Relaxed point defects in In4Sn3O12 (P-1)

Each is one defect in a periodic cell, named by the atoms that it adds and removes. Nearby atoms may have rearranged, and its site needn't be the most stable one. Unless it was free, the lattice is the bulk crystal's, which may come from another functional.

One interstitial B atom (BIn24O72Sn18, charge +3), loosely relaxed in r2SCAN:
115
Lattice="-7.188 6.1931 -0.0089 2.095 2.4184 -12.0969 -11.3366 -6.1998 -0.0057" pbc="T T T"
O -4.863 3.359 -11.717
O -2.649 4.809 -11.674
O -8.819 4.887 -11.745
O -9.975 -2.833 -11.571
O -7.805 -1.292 -11.63
O -10.992 3.392 -11.55
In -0.62 4.054 -11.561
In -5.728 -1.875 -11.492
In -6.738 4.266 -11.549
Sn -11.071 1.376 -11.192
Sn -4.72 1.362 -11.061
O -13.08 1.543 -10.979
O -0.682 1.626 -10.976
Sn -5.781 7.481 -11.04
O -6.785 1.644 -10.867
O -4.462 -0.471 -10.192
O -5.487 5.64 -10.213
O -10.323 -0.301 -10.079
In -8.662 -2.068 -9.901
In -3.653 4.444 -9.885
In -9.777 4.608 -9.943
O -9.439 1.834 -9.759
O -15.723 2.026 -9.69
O -3.404 2.266 -9.711
B -9.361 0.486 -9.499
O -1.122 3.902 -9.481
O -7.553 3.974 -9.481
O -6.445 -2.354 -9.422
Sn -1.473 1.898 -9.056
Sn -13.794 1.785 -9.037
Sn -7.43 2.055 -8.964
O -8.294 0.02 -8.792
O -14.12 -0.206 -8.579
O -1.865 -0.064 -8.596
O -11.852 1.358 -8.615
O 0.435 1.4 -8.571
O -5.718 1.286 -8.41
In -5.37 -0.844 -8.258
In -6.487 5.47 -8.28
In -11.727 -0.801 -8.223
O -10.707 4.138 -8.087
O -9.723 -1.981 -8.021
O -4.669 4.198 -7.977
In -9.583 -3.934 -7.173
O -14.583 2.095 -7.152
O -8.399 2.109 -7.169
O -2.216 2.174 -7.148
In -10.604 2.267 -7.125
In -4.363 2.261 -7.135
O -6.724 -1.289 -6.688
Sn -14.839 -0.708 -6.665
Sn -9.614 5.503 -6.699
Sn -8.7 -0.725 -6.623
O -10.499 0.164 -6.562
O -7.639 4.835 -6.613
O -12.817 -1.334 -6.522
O -4.27 0.107 -6.542
O -5.318 6.383 -6.547
O -11.091 -3.97 -5.565
O -12.144 2.199 -5.594
O -5.944 2.218 -5.584
O -9.795 3.717 -5.578
O -8.794 -2.482 -5.532
O -3.616 3.728 -5.526
Sn -6.788 -3.13 -5.439
Sn -7.766 3.075 -5.432
Sn -1.585 3.077 -5.406
O -14.225 0.298 -4.972
O -8.046 0.328 -5.007
O -1.808 0.329 -5.015
In -12.054 0.131 -4.871
In -5.853 0.155 -4.941
In -6.833 6.342 -4.925
O -5.66 -1.807 -4.23
O -6.628 4.397 -4.167
O -11.786 -1.81 -4.125
In -10.965 3.209 -3.868
In -9.927 -3.011 -3.803
In -4.762 3.198 -3.828
O -4.502 1.054 -3.6
O -7.42 -3.654 -3.52
O -16.892 1.024 -3.496
O -10.71 1.063 -3.531
O -8.413 2.551 -3.525
O -2.231 2.55 -3.503
Sn -8.775 0.572 -3.078
Sn -2.594 0.565 -3.111
Sn -14.958 0.56 -3.044
O -8.993 -1.436 -2.69
O -10 4.746 -2.748
O -15.146 -1.466 -2.63
O -6.832 0.19 -2.502
O -13.037 0.193 -2.414
O -0.701 0.212 -2.391
In -6.683 -2.01 -2.294
In -7.671 4.204 -2.288
In -12.827 -2.043 -2.244
O -12.019 2.97 -1.974
O -10.968 -3.231 -1.895
O -5.831 2.941 -1.942
Sn -10.633 -5.093 -1.154
O -9.58 0.784 -1.173
O -3.445 0.776 -1.235
O -15.73 0.878 -1.153
Sn -11.652 1.121 -1.203
Sn -5.526 1.081 -1.181
In -3.519 -1.784 -0.703
In -15.92 -1.909 -0.646
In -9.698 -1.768 -0.62
O -7.629 -2.386 -0.461
O -11.618 -0.897 -0.498
O -5.408 -0.923 -0.505
O -8.635 3.768 -0.489
O -6.425 5.287 -0.485
O -13.761 -2.558 -0.394
